Relaxed crystal structures

Tm2ReAl3 (P63/mmc), relaxed in r2SCAN:
{"group": "P6_3/mmc", "cell": {"a": 5.427, "c": 8.85}, "sites": [["Tm", "4f", "1/3", "2/3", 0.0505], ["Re", "2a", 0, 0, 0], ["Al", "6h", 0.8378, 0.6756, 0.25]]}

FeBe3Al2 (P63/mmc), relaxed in r2SCAN:
{"group": "P6_3/mmc", "cell": {"a": 4.417, "c": 7.485}, "sites": [["Al", "4f", "1/3", "2/3", 0.041], ["Fe", "2a", 0, 0, 0], ["Be", "6h", 0.8379, 0.6758, 0.25]]}

NiBe3Al2 (P63/mmc), relaxed in r2SCAN:
{"group": "P6_3/mmc", "cell": {"a": 4.344, "c": 7.604}, "sites": [["Al", "4f", "1/3", "2/3", 0.0604], ["Ni", "2a", 0, 0, 0], ["Be", "6h", 0.8359, 0.6718, 0.25]]}

CuBe3Al2 (P63/mmc), relaxed in r2SCAN:
{"group": "P6_3/mmc", "cell": {"a": 4.358, "c": 7.912}, "sites": [["Al", "4f", "1/3", "2/3", 0.0772], ["Cu", "2a", 0, 0, 0], ["Be", "6h", 0.8333, 0.6666, 0.25]]}

CoBe3Al2 (P63/mmc), relaxed in PBEsol:
{"group": "P6_3/mmc", "cell": {"a": 4.348, "c": 7.542}, "sites": [["Al", "4f", "1/3", "2/3", 0.052], ["Co", "2a", 0, 0, 0], ["Be", "6h", 0.8383, 0.6766, 0.25]]}

LiBe3Al2 (P63/mmc), relaxed in PBEsol:
{"group": "P6_3/mmc", "cell": {"a": 4.366, "c": 8.312}, "sites": [["Al", "4f", "1/3", "2/3", 0.0834], ["Li", "2a", 0, 0, 0], ["Be", "6h", 0.833, 0.666, 0.25]]}

Sc2BeAl3 (P63/mmc), relaxed in r2SCAN:
{"group": "P6_3/mmc", "cell": {"a": 5.305, "c": 8.248}, "sites": [["Sc", "4f", "1/3", "2/3", 0.0678], ["Be", "2a", 0, 0, 0], ["Al", "6h", 0.8321, 0.6642, 0.25]]}

LiAl2 (P63/mmc), relaxed in r2SCAN:
{"group": "P6_3/mmc", "cell": {"a": 5.468, "c": 8.413}, "sites": [["Li", "4f", "1/3", "2/3", 0.0687], ["Al", "2a", 0, 0, 0], ["Al", "6h", 0.8273, 0.6546, 0.25]]}

Mg2NiAl3 (P63/mmc), relaxed in PBEsol:
{"group": "P6_3/mmc", "cell": {"a": 5.25, "c": 8.12}, "sites": [["Mg", "4f", "1/3", "2/3", 0.0597], ["Ni", "2a", 0, 0, 0], ["Al", "6h", 0.8354, 0.6708, 0.25]]}

Mg2BeAl3 (P63/mmc), relaxed in r2SCAN:
{"group": "P6_3/mmc", "cell": {"a": 5.371, "c": 8.005}, "sites": [["Mg", "4f", "1/3", "2/3", 0.0645], ["Be", "2a", 0, 0, 0], ["Al", "6h", 0.8334, 0.6668, 0.25]]}

Mg2CuAl3 (P63/mmc), relaxed in PBEsol:
{"group": "P6_3/mmc", "cell": {"a": 5.343, "c": 8.177}, "sites": [["Mg", "4f", "1/3", "2/3", 0.0628], ["Cu", "2a", 0, 0, 0], ["Al", "6h", 0.8325, 0.665, 0.25]]}

MgAl2 (P63/mmc), relaxed in r2SCAN:
{"group": "P6_3/mmc", "cell": {"a": 5.407, "c": 8.66}, "sites": [["Mg", "4f", "1/3", "2/3", 0.0652], ["Al", "2a", 0, 0, 0], ["Al", "6h", 0.8293, 0.6586, 0.25]]}

PdBe3Al2 (P63/mmc), relaxed in PBEsol:
{"group": "P6_3/mmc", "cell": {"a": 4.34, "c": 8.484}, "sites": [["Al", "4f", "1/3", "2/3", 0.0845], ["Pd", "2a", 0, 0, 0], ["Be", "6h", 0.8333, 0.6666, 0.25]]}
